Relaxed surfaces of Sc3Ga3ZnO10 (P2/m)

Miller indices refer to the conventional cell with roughly a = 5.7 Å, b = 3.2 Å, c = 20.4 Å, beta = 95.6°. A slab's termination, or an adsorbate's site, needn't be the most stable one. Unless it was free, the lattice is the bulk crystal's, which may come from another functional.

A (001) slab (6 Ga, 20 O, 6 Sc and 2 Zn atoms), relaxed in r2SCAN:
34
Lattice="3.275 0 0 0 5.6854 0 0 0 33.4128" pbc="T T F"
O 0 0.083 7.453
O 1.637 2.756 7.509
Zn 1.637 4.763 7.819
Ga 0 1.866 7.88
O 0 1.901 9.778
O 1.637 4.731 9.848
Sc 1.637 2.86 10.824
Sc 0 5.665 10.815
O 1.637 0.964 11.802
O 0 3.774 11.814
O 0 5.68 13.748
Ga 1.637 0.947 13.752
O 1.637 2.842 13.774
Ga 0 3.788 13.77
O 1.637 0.945 15.709
O 0 3.794 15.719
Sc 0 0 16.706
Sc 1.637 2.843 16.706
O 0 1.891 17.693
O 1.637 4.741 17.704
Ga 0 1.897 19.643
O 1.637 2.843 19.638
O 0 0.006 19.665
Ga 1.637 4.738 19.66
O 0 1.912 21.598
O 1.637 4.722 21.61
Sc 0 0.02 22.598
Sc 1.637 2.825 22.589
O 1.637 0.954 23.565
O 0 3.784 23.635
Ga 0 3.819 25.533
Zn 1.637 0.923 25.594
O 1.637 2.93 25.904
O 0 5.603 25.96

A (110) slab (24 Ga, 80 O, 24 Sc and 8 Zn atoms), relaxed in r2SCAN with the first 56 atoms held:
136
Lattice="6.5612 0 0 -1.7467 20.3047 0 0 0 25.8424" pbc="T T F"
O -0.035 6.699 10.874
O 3.324 6.851 10.927
Zn -0.039 8.665 10.969
Ga 3.273 8.789 10.994
O 3.238 10.917 11.079
O -0.112 11.159 11.051
Sc -0.099 14.203 11.21
Sc 3.173 14.391 11.214
O 3.168 17.138 11.347
O -0.096 17.307 11.365
Sc -0.101 20.164 11.504
Sc 3.18 20.164 11.504
O 1.641 2.717 11.643
O 4.938 2.885 11.661
Sc 4.933 5.632 11.794
Sc 1.644 5.82 11.799
O 4.869 9.106 11.929
O 1.657 8.865 11.957
Ga 4.833 11.234 12.014
Zn 1.584 11.358 12.039
O 4.782 13.172 12.081
O 1.58 13.324 12.134
O -0.01 0.787 12.487
O 3.308 0.82 12.51
Ga 0.019 2.752 12.601
Ga 3.28 2.754 12.59
O 0.064 4.702 12.724
O 3.226 4.691 12.655
O -0.153 15.18 13.119
O 3.245 15.192 13.187
Ga -0.109 17.131 13.241
Ga 3.192 17.129 13.252
O 3.164 19.063 13.332
O -0.079 19.096 13.355
O 4.892 6.558 13.709
O 1.689 6.71 13.761
Zn 4.887 8.525 13.803
Ga 1.639 8.649 13.828
O 1.603 10.777 13.913
O 4.814 11.018 13.885
Sc 4.828 14.062 14.044
Sc 1.539 14.25 14.048
O 1.533 16.997 14.181
O 4.83 17.166 14.199
Sc 1.545 20.023 14.338
Sc 4.826 20.023 14.338
O 0.007 2.576 14.477
O 3.304 2.745 14.495
Sc 3.298 5.492 14.629
Sc 0.009 5.68 14.633
O 0.023 8.724 14.792
O 3.234 8.965 14.764
Ga 3.198 11.093 14.849
Zn -0.05 11.217 14.873
O 3.148 13.032 14.916
O -0.055 13.184 14.968
O -0.157 15.651 7.435
O 3.245 15.665 7.421
O -0.003 19.299 7.636
O 3.082 19.31 7.641
Ga -0.075 17.483 7.73
Ga 3.16 17.493 7.726
O 1.519 6.911 8.099
O 5.002 7.064 8.061
Zn 1.55 8.874 8.202
O 1.545 10.948 8.232
O 4.856 10.864 8.218
Ga 4.914 8.905 8.339
Sc 4.83 14.595 8.39
Sc 1.551 14.797 8.427
O 1.546 17.15 8.647
O 4.822 17.565 8.647
Sc 3.286 0.245 8.716
Sc 4.819 19.967 8.745
O 3.277 2.479 8.887
O 0.018 3.319 8.877
Sc 0.031 5.763 8.984
Sc 3.265 6.293 8.993
Ga -0.059 11.316 9.09
Zn 3.183 11.519 9.056
O -0.11 13.379 9.08
O 3.17 13.559 9.14
O 3.263 8.758 9.156
O -0.069 9.203 9.182
O 1.485 0.822 9.612
O 5.092 0.863 9.623
Ga 4.929 2.956 9.65
Ga 1.647 2.957 9.685
O 4.739 4.912 9.768
O 1.803 4.917 9.879
O 4.881 15.344 10.284
O 1.476 15.326 10.372
Ga 1.53 17.349 10.49
Ga 4.828 17.26 10.498
O 1.557 19.274 10.453
O 4.794 19.163 10.632
O 1.677 0.72 15.21
Ga 1.644 2.622 15.345
O 4.914 0.609 15.389
Ga 4.941 2.533 15.352
O 4.995 4.557 15.471
O 1.591 4.539 15.559
O 4.669 14.966 15.963
O 1.732 14.97 16.075
Ga 1.543 16.927 16.193
Ga 4.825 16.926 16.158
O 1.379 19.019 16.22
O -1.574 19.061 16.231
O 3.302 6.324 16.703
O -0.02 10.68 16.66
O 3.208 11.125 16.687
O 0.02 6.504 16.762
Zn 3.289 8.364 16.786
Ga -0.031 8.567 16.753
Sc 3.206 13.59 16.85
Sc -0.121 14.12 16.858
O -0.108 16.564 16.966
O 3.195 17.404 16.956
Sc 3.185 19.638 17.127
Sc -0.094 20.22 17.097
O 1.649 2.318 17.195
O 4.925 2.732 17.196
Sc 4.921 5.086 17.416
Sc 1.642 5.288 17.452
Ga 1.558 10.978 17.503
O 4.926 8.935 17.611
O 1.616 9.019 17.625
Zn 4.922 11.009 17.641
O 4.953 12.972 17.743
O 1.469 12.819 17.781
Ga -0.015 2.4 18.113
Ga 3.311 2.39 18.117
O 3.39 0.572 18.202
O 6.474 0.584 18.206
O 0.068 4.232 18.408
O 3.227 4.218 18.421

A (20-1) slab (24 Ga, 80 O, 24 Sc and 8 Zn atoms), relaxed in r2SCAN with the first 56 atoms held:
136
Lattice="3.275 0 0 0 40.5933 0 0 0 25.8549" pbc="T T F"
O 0 27.054 10.798
O 1.637 6.6 10.882
Ga 0 28.989 10.935
Zn 1.637 8.566 10.967
O 0 31.116 11.063
O 1.637 11.055 11.153
Sc 1.637 14.102 11.262
Sc 0 34.586 11.279
O 1.637 17.207 11.385
O 0 37.334 11.397
Sc 1.637 20.065 11.507
Sc 0 40.362 11.507
O 0 2.796 11.617
O 1.637 22.923 11.629
Sc 0 5.544 11.735
Sc 1.637 26.028 11.753
O 1.637 29.075 11.862
O 0 9.014 11.951
Zn 1.637 31.564 12.047
Ga 0 11.141 12.079
O 1.637 33.53 12.133
O 0 13.076 12.216
O 1.637 0.739 12.472
O 0 21 12.514
Ga 1.637 2.672 12.584
Ga 0 22.968 12.56
O 0 24.923 12.589
O 1.637 4.605 12.724
O 1.637 15.112 13.131
Ga 1.637 17.046 13.271
O 0 35.388 13.266
Ga 0 37.343 13.294
O 0 39.311 13.341
O 1.637 18.979 13.382
O 0 6.642 13.638
O 1.637 26.78 13.722
Ga 0 8.577 13.776
Zn 1.637 28.747 13.808
O 0 10.703 13.904
O 1.637 31.236 13.993
Sc 0 14.173 14.12
Sc 1.637 34.283 14.102
O 0 16.921 14.238
O 1.637 37.388 14.226
Sc 0 19.949 14.348
Sc 1.637 40.246 14.348
O 1.637 2.511 14.47
O 0 22.977 14.457
Sc 1.637 5.616 14.593
Sc 0 25.725 14.576
O 1.637 8.663 14.702
O 0 29.195 14.791
Zn 1.637 11.151 14.888
Ga 0 31.321 14.919
O 1.637 13.118 14.973
O 0 33.257 15.057
O 1.637 15.565 7.379
O 0 35.804 7.425
O 1.637 19.194 7.713
O 0 39.488 7.716
Ga 1.637 17.388 7.768
Ga 0 37.665 7.769
O 0 6.952 7.879
O 1.637 27.124 8.04
Zn 1.637 29.076 8.226
Ga 0 8.804 8.263
O 0 10.652 8.259
O 1.637 31.318 8.362
Sc 1.637 34.935 8.444
Sc 0 14.738 8.46
Sc 1.637 0.007 8.74
O 0 17.058 8.685
Sc 0 20.31 8.74
O 1.637 37.388 8.655
O 1.637 2.48 8.788
O 0 22.819 8.802
Sc 1.637 6.117 8.909
Sc 0 26.248 8.909
Zn 1.637 11.449 9.034
O 1.637 8.559 9.083
O 1.637 13.445 9.125
O 0 29.319 9.14
Ga 0 31.664 9.187
O 0 33.649 9.22
Ga 0 2.846 9.593
O 0 4.817 9.626
Ga 1.637 23.116 9.648
O 0 0.729 9.706
O 1.637 21.03 9.693
O 1.637 25.061 9.779
O 1.637 35.542 10.368
O 0 15.211 10.468
Ga 0 17.217 10.534
O 0 19.133 10.487
Ga 1.637 37.512 10.517
O 1.637 39.397 10.514
Ga 0 2.501 15.32
O 1.637 20.914 15.341
Ga 1.637 22.799 15.338
O 0 0.585 15.368
O 0 4.506 15.387
O 1.637 24.769 15.487
O 0 18.989 16.149
O 1.637 35.25 16.076
O 0 14.901 16.229
Ga 1.637 37.195 16.207
O 1.637 39.281 16.162
Ga 0 16.872 16.262
O 0 26.662 16.635
O 1.637 6.272 16.73
Ga 0 28.646 16.668
O 0 30.992 16.715
Zn 1.637 8.269 16.821
O 1.637 11.159 16.772
Sc 1.637 13.6 16.946
Sc 0 34.063 16.946
O 1.637 17.238 17.067
Sc 1.637 19.711 17.115
O 0 37.492 17.053
Sc 0 40 17.115
O 0 2.659 17.17
O 1.637 22.922 17.2
Sc 0 4.98 17.395
Sc 1.637 25.376 17.411
O 1.637 28.992 17.493
O 0 9.066 17.596
Ga 0 10.913 17.592
Zn 1.637 31.235 17.628
O 1.637 33.187 17.815
O 0 12.766 17.976
O 1.637 0.524 18.142
Ga 1.637 2.33 18.087
O 0 20.823 18.139
Ga 0 22.646 18.086
O 0 24.507 18.43
O 1.637 4.153 18.476

A (11-1) slab (24 Ga, 80 O, 24 Sc and 8 Zn atoms), relaxed in r2SCAN with the first 60 atoms held:
136
Lattice="6.5612 0 0 3.1798 20.3623 0 0 0 26.8901" pbc="T T F"
O 1.657 9.236 11.227
O 4.869 9.471 11.166
O 3.164 19.526 11.169
O 6.482 19.562 11.188
Ga 6.452 17.6 11.348
Ga 3.192 17.6 11.36
Sc 4.933 6.012 11.516
Sc 1.644 6.199 11.494
O 6.408 15.652 11.498
O 3.245 15.673 11.564
O 1.641 3.104 11.772
O 4.938 3.274 11.766
Sc 1.646 0.255 12.032
Sc 4.926 0.255 12.032
O 8.094 17.599 12.298
O 4.83 17.769 12.292
O 3.226 5.2 12.499
Sc 8.1 14.86 12.548
O 6.625 5.221 12.566
Sc 4.828 14.674 12.57
Ga 3.28 3.273 12.704
Ga 6.58 3.272 12.716
O 4.814 11.637 12.836
O 3.308 1.346 12.894
O 6.551 1.311 12.876
O 8.164 11.402 12.898
Zn 4.887 9.156 13.103
Ga 1.639 9.283 13.11
O 4.892 7.196 13.282
O 1.689 7.354 13.313
O 3.148 13.774 13.577
O 6.506 13.932 13.608
Ga 3.198 11.846 13.78
Zn 6.511 11.972 13.787
O 3.234 9.726 13.992
O 4.847 19.818 14.014
O 8.09 19.782 13.996
O 6.584 9.492 14.054
Ga 4.818 17.856 14.174
Ga 8.118 17.855 14.186
Sc 3.298 6.268 14.342
Sc 6.57 6.455 14.32
O 4.773 15.907 14.325
O 8.172 15.928 14.391
O 6.568 3.359 14.598
O 3.304 3.529 14.592
Sc 3.292 0.511 14.858
Sc 6.572 0.511 14.858
O 6.46 17.854 15.124
O 3.196 18.024 15.118
O 1.592 5.455 15.326
O 4.99 5.476 15.392
Sc 3.193 14.929 15.396
Sc 6.465 15.116 15.374
Ga 1.645 3.528 15.531
Ga 4.946 3.528 15.542
O 1.673 1.602 15.721
O 4.916 1.566 15.702
O 6.529 11.657 15.724
O 3.18 11.892 15.663
O 1.572 6.399 7.712
O 4.982 6.524 7.702
Zn 1.561 8.237 7.886
Ga 4.999 8.26 8.004
O 6.515 9.169 8.22
O 4.905 19.21 8.293
O 8.028 19.222 8.295
O 3.338 8.93 8.382
O 4.797 15.567 8.543
O 8.142 15.579 8.523
Ga 4.855 17.41 8.592
Ga 8.082 17.419 8.587
Sc 6.598 5.46 8.819
Sc 3.253 5.926 8.805
O 3.281 2.415 9.023
O 6.584 3.228 8.971
Sc 3.289 0.186 9.224
Sc 3.186 20.058 9.254
O 6.472 17.269 9.544
O 3.187 17.518 9.506
O 4.726 4.852 9.714
Sc 3.191 14.775 9.72
Sc 6.476 14.814 9.679
Ga 1.659 2.933 9.83
Ga 4.922 2.939 9.803
O 1.83 4.875 9.829
O 1.5 0.93 10.013
O 5.079 0.965 10.023
O 3.236 11.235 10.142
Zn 6.57 9.487 10.216
O 6.457 11.466 10.155
Ga 3.263 9.269 10.296
O 6.53 6.79 10.371
O 3.319 7.125 10.454
O 4.786 13.699 10.599
O 8.129 13.859 10.607
Ga 4.832 11.737 10.919
Zn 8.152 11.876 10.921
Zn 3.246 9.252 15.969
Ga 6.566 9.392 15.971
O 3.269 7.269 16.283
O 6.612 7.429 16.291
O 8.079 14.003 16.436
O 4.868 14.338 16.519
Ga 8.135 11.859 16.594
O 4.941 9.662 16.735
O 1.601 9.893 16.748
Zn 4.828 11.641 16.674
O 3.336 20.198 16.877
O 6.319 20.163 16.867
O 3.007 16.253 17.061
Ga 3.177 18.196 17.061
Ga 6.476 18.19 17.087
Sc 4.922 6.314 17.211
Sc 1.646 6.353 17.17
O 6.672 16.276 17.176
O 4.926 3.86 17.346
O 1.65 3.611 17.384
Sc 1.651 1.071 17.636
Sc 4.93 0.58 17.666
O 4.814 17.9 17.919
O 8.117 18.713 17.867
Sc 8.145 15.202 18.085
Sc 4.8 15.668 18.071
Ga 3.316 3.709 18.303
Ga 6.543 3.718 18.298
O 6.601 5.561 18.347
O 3.256 5.549 18.367
O 8.06 12.198 18.508
O 3.37 1.906 18.595
O 6.493 1.918 18.597
O 4.883 11.959 18.67
Ga 6.399 12.868 18.886
Zn 3.276 12.891 19.004
O 6.416 14.604 19.188
O 3.265 14.729 19.178

A (21-1) slab (30 Ga, 100 O, 30 Sc and 10 Zn atoms), relaxed in r2SCAN with the first 65 atoms held:
170
Lattice="8.6733 0 0 -3.7946 20.2894 0 0 0 25.8937" pbc="T T F"
O 3.109 9.046 11.001
O 1.121 15.415 11.013
Ga 1.154 17.369 10.992
O 1.177 19.337 10.957
Sc 3.098 5.999 11.083
O 3.096 2.892 11.177
Sc 3.1 0.033 11.269
O -0.691 17.463 11.361
Ga 1.251 2.986 11.546
O 1.285 4.941 11.525
O -0.703 11.309 11.537
Sc -0.693 14.357 11.455
O 1.229 1.018 11.581
O -0.644 6.851 11.741
Zn -0.648 8.818 11.677
O 6.091 13.381 11.806
Ga 6.129 11.444 11.91
O 6.156 9.317 12.006
O 4.248 19.335 11.998
Ga 4.27 17.401 12.082
Sc 6.205 5.844 12.17
O 4.31 15.466 12.188
Sc 6.2 0.066 12.342
O 6.209 3.095 12.259
O 2.396 17.327 12.425
O 4.296 4.956 12.495
Sc 2.4 14.578 12.514
Ga 4.336 3.021 12.601
O 4.357 1.086 12.685
O 2.449 11.105 12.677
Ga 2.476 8.977 12.774
O 2.515 7.04 12.878
O 0.577 13.571 12.942
Zn 0.58 11.603 13.007
O 0.635 9.112 13.147
Ga -1.319 17.435 13.137
O -1.297 19.403 13.102
Sc 0.625 6.065 13.229
O -1.352 15.481 13.159
O 0.623 2.958 13.323
Sc 0.627 0.099 13.415
O -3.164 17.529 13.507
Sc 5.507 14.423 13.6
O 7.429 1.084 13.727
Ga 7.451 3.052 13.692
O 7.485 5.007 13.67
O 5.497 11.376 13.682
Zn 5.552 8.885 13.823
O 5.556 6.917 13.887
O 3.618 13.447 13.952
Ga 3.656 11.51 14.056
O 1.775 19.401 14.144
O 3.683 9.383 14.152
Ga 1.796 17.467 14.228
Sc 3.732 5.91 14.315
O 1.837 15.532 14.334
O 3.736 3.161 14.405
Sc 3.727 0.132 14.488
O 1.822 5.022 14.641
O -0.077 17.393 14.57
Ga 1.863 3.087 14.747
Sc -0.073 14.644 14.66
O 1.884 1.152 14.831
O -0.024 11.171 14.823
Ga 0.003 9.043 14.92
O 4.22 6.312 7.418
O 0.556 15.41 7.688
O 0.382 19.105 7.684
Ga 0.31 17.273 7.887
O 2.696 3.168 8.003
Sc 2.674 5.402 8.061
O 0.58 4.692 8.248
O -1.501 16.966 8.183
Sc -1.304 20.187 8.193
O 0.805 1.054 8.268
Ga 0.902 2.905 8.442
O -1.284 10.792 8.386
Sc -1.286 14.661 8.412
O -1.21 7.067 8.524
O 5.727 13.554 8.601
Ga -1.432 8.895 8.705
O 3.627 15.564 8.806
O 3.53 19.227 8.827
Sc 5.485 6.387 8.885
O 5.428 8.725 8.908
Zn 5.802 11.711 8.877
Ga 3.551 17.409 9.002
O 5.613 2.456 9.051
Sc 5.586 0.095 9.203
Sc 1.8 14.712 9.244
O 1.67 17.196 9.235
O 3.637 0.872 9.422
Ga 3.882 2.962 9.396
O 1.781 10.945 9.382
O 1.91 6.839 9.463
O -0.049 13.381 9.545
O 3.93 4.891 9.573
Zn 1.821 8.854 9.56
Ga 0.019 11.334 9.693
Sc -0.057 5.917 9.791
O -1.998 19.28 9.814
O -0.056 9.177 9.915
Ga -1.964 17.353 9.94
Sc -0.031 0.193 10.112
O -0.006 2.764 10.149
O 6.784 4.936 10.228
O -1.884 15.403 10.165
Sc 4.834 14.541 10.263
O 4.884 17.253 10.326
Ga 6.788 3.043 10.364
O 4.93 11.084 10.492
O 6.825 0.953 10.589
O 3.017 13.574 10.628
Ga 4.912 8.924 10.653
Zn 2.991 11.566 10.74
O 4.967 7.001 10.866
Zn -1.873 11.743 15.037
O 0.099 7.062 15.118
O -1.872 13.699 15.117
O 4.825 15.517 15.25
O 6.788 2.887 15.439
Sc 6.814 6.308 15.441
O 6.855 8.981 15.403
Ga 4.908 17.555 15.35
O 4.92 19.539 15.412
O 3.038 17.497 15.649
Sc 6.865 0.249 15.699
O 5.09 5.068 15.67
O 2.959 11.449 15.768
Sc 3.105 14.595 15.797
Ga 4.99 3.077 15.854
O 4.873 1.095 16.007
Zn 3.176 8.907 16.061
Ga 1.205 11.672 16.14
O 1.154 13.567 16.097
O 3.09 6.877 16.156
O -0.923 19.509 16.241
O 1.229 9.28 16.348
Sc 1.26 5.794 16.42
Ga -0.837 17.535 16.41
O 1.349 3.065 16.536
O -0.572 15.574 16.524
Sc 1.26 0.568 16.627
Sc -2.597 14.746 16.749
O -2.605 17.144 16.738
Ga -0.585 3.176 16.768
O -0.615 4.988 16.82
O 6.253 11.34 16.804
O 8.092 1.369 17.1
Zn 4.357 11.684 17.134
O 4.399 13.636 17.105
O 5.876 7.18 17.216
Ga 6.047 9.098 17.202
Ga 2.121 17.587 17.31
Sc 4.359 5.807 17.361
O 4.312 9.677 17.419
O 2.391 19.453 17.405
O 4.549 3.524 17.6
O 2.171 15.744 17.585
Sc 0.452 20.155 17.558
Sc 0.533 14.536 17.723
O 0.351 17.966 17.78
Ga 2.763 3.156 17.871
Zn 0.31 9.562 17.918
O 0.619 11.553 17.907
O 2.448 5.01 18.009
O 2.712 1.294 18.078
Ga -1.239 11.788 18.1
O -1.274 13.618 18.276
O -1.406 9.8 18.567

A (21-1) slab (30 Ga, 100 O, 30 Sc and 10 Zn atoms), relaxed in r2SCAN with the first 67 atoms held:
170
Lattice="8.6733 0 0 -3.7946 20.2894 0 0 0 26.2182" pbc="T T F"
O 4.296 4.956 11.134
O 2.396 17.327 11.064
Ga 4.336 3.021 11.241
Sc 2.4 14.578 11.153
O 4.357 1.086 11.325
O 2.449 11.105 11.316
Ga 2.476 8.977 11.413
O 2.515 7.04 11.517
Zn 0.58 11.603 11.646
O 0.577 13.571 11.581
O -1.297 19.403 11.741
O 0.635 9.112 11.786
O -1.352 15.481 11.798
Ga -1.319 17.435 11.776
Sc 0.625 6.065 11.868
O 0.623 2.958 11.962
Sc 0.627 0.099 12.054
O -3.164 17.529 12.146
Sc 5.507 14.423 12.239
Ga 7.451 3.052 12.331
O 7.485 5.007 12.309
O 5.497 11.376 12.321
O 7.429 1.084 12.366
O 5.556 6.917 12.526
Zn 5.552 8.885 12.462
O 3.618 13.447 12.591
Ga 3.656 11.51 12.695
O 3.683 9.383 12.791
O 1.775 19.401 12.783
Ga 1.796 17.467 12.867
O 3.736 3.161 13.044
Sc 3.732 5.91 12.954
O 1.837 15.532 12.973
Sc 3.727 0.132 13.127
O -0.077 17.393 13.21
O 1.822 5.022 13.28
Sc -0.073 14.644 13.299
Ga 1.863 3.087 13.386
O 1.884 1.152 13.47
O -0.024 11.171 13.462
Ga 0.003 9.043 13.559
O 0.041 7.106 13.662
O -1.897 13.637 13.727
Zn -1.893 11.669 13.792
O 6.835 9.178 13.932
O 4.848 15.547 13.944
Ga 4.881 17.501 13.922
O 4.903 19.469 13.887
Sc 6.825 6.131 14.014
O 6.823 3.024 14.107
Sc 6.827 0.165 14.199
O 3.036 17.595 14.292
Sc 3.034 14.489 14.385
O 4.956 1.15 14.512
Ga 4.978 3.119 14.477
O 5.011 5.073 14.455
O 3.024 11.442 14.467
Zn 3.079 8.951 14.607
O 3.082 6.983 14.672
O 1.144 13.513 14.737
Ga 1.183 11.576 14.84
O 1.21 9.449 14.937
O -0.698 19.467 14.929
Ga -0.677 17.533 15.013
Sc 1.259 5.976 15.1
O -0.637 15.598 15.119
O 1.263 3.227 15.189
O 3.762 19.097 7.354
O 3.495 15.457 7.469
Ga 3.436 17.312 7.631
O 3.992 0.613 7.891
O 1.622 17.611 7.875
Sc 1.779 19.908 7.923
O 1.895 10.807 8.11
Sc 1.853 14.339 8.101
O 1.592 6.85 8.315
Zn 1.527 8.81 8.258
O 0.208 13.156 8.27
O -0.331 9.488 8.471
O -2.023 19.095 8.509
Ga 0.178 11.293 8.571
O -1.898 15.445 8.599
O 0.159 3.301 8.781
Ga -1.96 17.302 8.752
Sc 4.912 20.058 8.823
O 6.86 1.082 8.928
Sc 0.108 5.494 8.856
O 6.755 4.769 8.971
O 4.789 17.105 9.028
Sc 4.869 14.824 9.056
Ga 7.051 2.942 9.162
O 4.939 10.812 9.176
O 5.028 7.107 9.425
Zn 3.13 11.505 9.384
O 3.128 13.506 9.357
Ga 4.933 8.944 9.517
Sc 3.157 0.374 9.649
O 1.163 15.379 9.611
Ga 1.132 17.425 9.647
Sc 3.055 6.368 9.716
O 3.059 8.768 9.674
O 1.199 19.368 9.764
O 3.134 2.681 9.865
Sc -0.722 14.178 9.978
O 1.116 0.978 10.098
Ga 1.363 2.946 10.148
O -0.647 17.336 10.061
O 1.455 4.994 10.245
Zn -0.624 8.715 10.21
O -0.738 11.648 10.211
O -0.622 6.763 10.32
O 5.981 13.428 10.328
Ga 6.104 11.446 10.512
O 4.197 19.347 10.599
Sc 6.137 5.826 10.659
O 6.291 9.352 10.748
Ga 4.229 17.447 10.793
O 6.24 2.928 10.908
O 4.275 15.467 10.888
Sc 6.158 0.234 10.989
Sc 1.304 0.034 15.31
O -2.56 17.629 15.338
Ga -0.571 3.132 15.495
O 6.097 11.325 15.539
Sc -2.533 14.661 15.546
O 8.14 1.214 15.564
O -0.699 5.053 15.563
Ga 6.183 9.16 15.715
O 6.189 7.214 15.88
O 2.201 15.624 15.941
O 4.357 9.386 15.988
Zn 4.253 11.686 16.035
O 4.231 13.749 15.993
Ga 2.276 17.615 16.071
O 2.541 19.614 16.092
O 4.27 3.343 16.237
Sc 4.343 0.063 16.281
Sc 4.286 6.002 16.269
O 0.514 17.947 16.423
O 2.622 1.069 16.544
Sc 0.547 14.414 16.451
O 0.424 7.214 16.613
Ga 2.497 2.893 16.665
O 2.37 5.333 16.74
O 0.684 11.555 16.664
Zn 0.497 9.229 16.795
Ga -1.23 11.64 16.768
O -1.275 13.473 16.828
Ga 5.224 17.619 17.041
Sc 7.383 6.176 17.145
O -1.356 9.77 17.124
O 5.54 15.797 17.24
O -3.411 19.455 17.209
Sc 7.477 0.455 17.253
Sc 3.529 15.135 17.378
O 7.721 2.977 17.453
Ga 5.693 3.178 17.519
O 3.437 17.266 17.475
O 5.768 4.99 17.645
O 5.62 1.365 17.704
Ga 3.495 9.199 17.651
O 3.798 7.354 17.814
O 3.658 11.061 17.874
Zn 2.153 12.136 17.913
Sc 1.78 6.826 18.041
O 1.921 13.98 17.985
O 1.759 8.905 18.221
Ga 0.382 3.928 18.343
O 1.879 3.045 18.389
O 0.094 5.631 18.726

A (210) slab (30 Ga, 100 O, 30 Sc and 10 Zn atoms), relaxed in r2SCAN with the first 67 atoms held:
170
Lattice="8.6733 0 0 -1.3214 20.3368 0 0 0 25.9342" pbc="T T F"
O 2.364 13.458 10.912
O 4.255 17.564 10.9
Sc 5.573 0.08 11.111
O 5.57 2.933 11.321
O 7.461 7.039 11.309
Ga 7.423 8.977 11.41
O 3.702 1.027 11.525
O 7.396 11.103 11.538
O 0.583 15.491 11.512
Sc 5.572 6.032 11.555
Ga 0.543 17.426 11.611
Ga 3.724 2.988 11.698
Sc 7.347 14.573 11.743
O 0.522 19.359 11.731
O 5.582 9.071 11.795
O 3.758 4.934 11.883
Zn 5.527 11.563 11.919
O 7.343 17.316 11.944
O 5.523 13.527 12.062
Sc 0 0 12.181
O 1.829 6.81 12.3
O 0.009 3.021 12.418
Zn 1.825 8.774 12.443
O 3.594 15.403 12.479
O 6.83 0.978 12.63
Sc 0.005 5.764 12.619
O 1.77 11.266 12.566
Ga 3.628 17.349 12.664
Ga 6.809 2.911 12.751
O 6.769 4.846 12.849
O -0.044 9.234 12.823
Sc 1.78 14.305 12.806
O 3.65 19.31 12.837
Ga -0.071 11.36 12.952
O 1.782 17.404 13.041
O -0.109 13.297 13.053
Sc 1.779 20.256 13.251
O 4.988 6.879 13.45
O 3.096 2.773 13.461
Ga 4.949 8.816 13.551
O 1.229 0.866 13.666
Sc 3.098 5.871 13.696
O 4.922 10.942 13.679
O 6.783 15.33 13.653
Ga 1.251 2.827 13.839
Ga 6.743 17.266 13.752
O 3.109 8.911 13.936
Sc 4.874 14.413 13.883
O 6.722 19.198 13.872
O 1.285 4.773 14.023
Zn 3.053 11.402 14.059
O 4.87 17.155 14.085
O 3.05 13.366 14.203
Sc 4.879 20.176 14.322
O 8.029 6.65 14.441
O 6.209 2.86 14.559
Zn 8.025 8.613 14.584
O 1.121 15.242 14.62
O -0.703 11.105 14.707
O 4.357 0.818 14.771
Sc 6.205 5.603 14.76
Ga 1.154 17.188 14.805
Ga 4.336 2.75 14.892
Sc -0.693 14.144 14.947
O 4.296 4.685 14.99
O 6.156 9.074 14.964
O 1.177 19.149 14.978
O 6.84 0.045 7.384
Sc 5.081 0.452 7.983
O 6.571 7.197 8.087
O -0.023 15.817 8.122
O 5.165 3.552 8.178
Zn 6.523 9.159 8.249
O 3.212 1.447 8.343
O 6.92 11.14 8.308
O 3.102 5.087 8.468
Sc 5.101 5.811 8.477
O 4.677 9.826 8.53
Ga -0.309 17.649 8.518
Ga 3.363 3.259 8.593
O -0.228 19.474 8.604
O 5.275 13.525 8.72
Sc 6.773 14.965 8.714
Ga 5.218 11.625 8.798
O 6.583 17.224 8.753
Sc 7.989 0.442 8.914
O 8.079 2.744 9.148
O 1.356 7.342 9.243
O 3.015 19.327 9.242
O 3.1 15.658 9.266
O 1.224 11.055 9.409
O 6.034 1.189 9.522
Sc 8.056 6.603 9.453
Ga 1.233 9.16 9.532
Ga 3.008 17.477 9.535
Ga 6.343 3.186 9.556
Zn -0.569 11.805 9.644
Sc 1.178 14.995 9.631
O 8.037 8.931 9.669
O 6.429 5.13 9.818
O -0.609 13.791 9.823
O 1.135 17.365 9.841
Sc 2.402 0.165 9.897
O 4.353 6.885 10.074
Zn 4.348 8.847 10.155
O 2.485 3.283 10.317
Sc 2.439 5.853 10.315
O 4.263 11.776 10.447
O 0.753 1.117 10.532
Ga 0.594 3.095 10.53
Sc 4.286 14.22 10.526
O 6.016 15.503 10.476
Ga 6.079 17.55 10.497
O 0.507 5.058 10.585
O 6.131 19.494 10.605
O 2.602 9.435 10.798
Ga 2.428 11.507 10.786
Ga 6.167 11.126 15.016
O 6.099 13.11 15.081
O -0.702 17.154 15.237
Sc -0.666 20.218 15.496
O 0.597 2.461 15.561
O 2.64 6.651 15.731
Ga 2.497 8.604 15.711
O 2.317 10.725 15.724
O 7.342 0.684 15.886
Sc 0.635 5.909 15.933
O 4.24 15.1 15.939
O 4.141 19.041 15.932
Ga 7.468 2.649 15.985
O 7.57 4.635 16.028
O 0.659 8.361 16.034
Ga 4.287 17.013 15.961
Sc 2.449 13.982 16.109
Zn 0.52 11.179 16.316
O 0.481 13.163 16.382
O 2.342 17.232 16.408
Sc 2.425 20.173 16.406
O 3.838 2.775 16.68
O 5.54 6.333 16.705
Zn 5.482 8.303 16.83
O 5.574 11.207 16.774
O 7.108 14.976 16.755
Ga 1.917 2.623 16.891
Sc 3.734 5.145 16.88
O 2.027 0.791 16.952
Ga 3.718 10.918 16.956
Sc 5.53 13.488 16.984
Ga 7.249 17.152 17.007
O 3.697 9.057 17.099
O 7.36 19.078 17.089
O 1.801 4.42 17.173
O 3.582 12.728 17.265
Sc 5.456 19.642 17.322
O 5.435 17.382 17.367
Ga -0.293 8.47 17.702
O 7.023 2.869 17.77
Sc 6.828 5.167 17.799
O -0.331 6.588 17.786
Ga 1.47 16.462 17.773
O 5.145 0.613 17.93
Ga 5.233 2.478 17.999
O 0.224 10.27 17.984
Sc -0.285 14.149 18
O 1.788 14.751 18.016
O 6.662 8.943 18.181
Zn 7.024 10.894 18.23
O -0.208 16.592 18.326
O 4.967 4.31 18.416
O 6.946 12.846 18.421
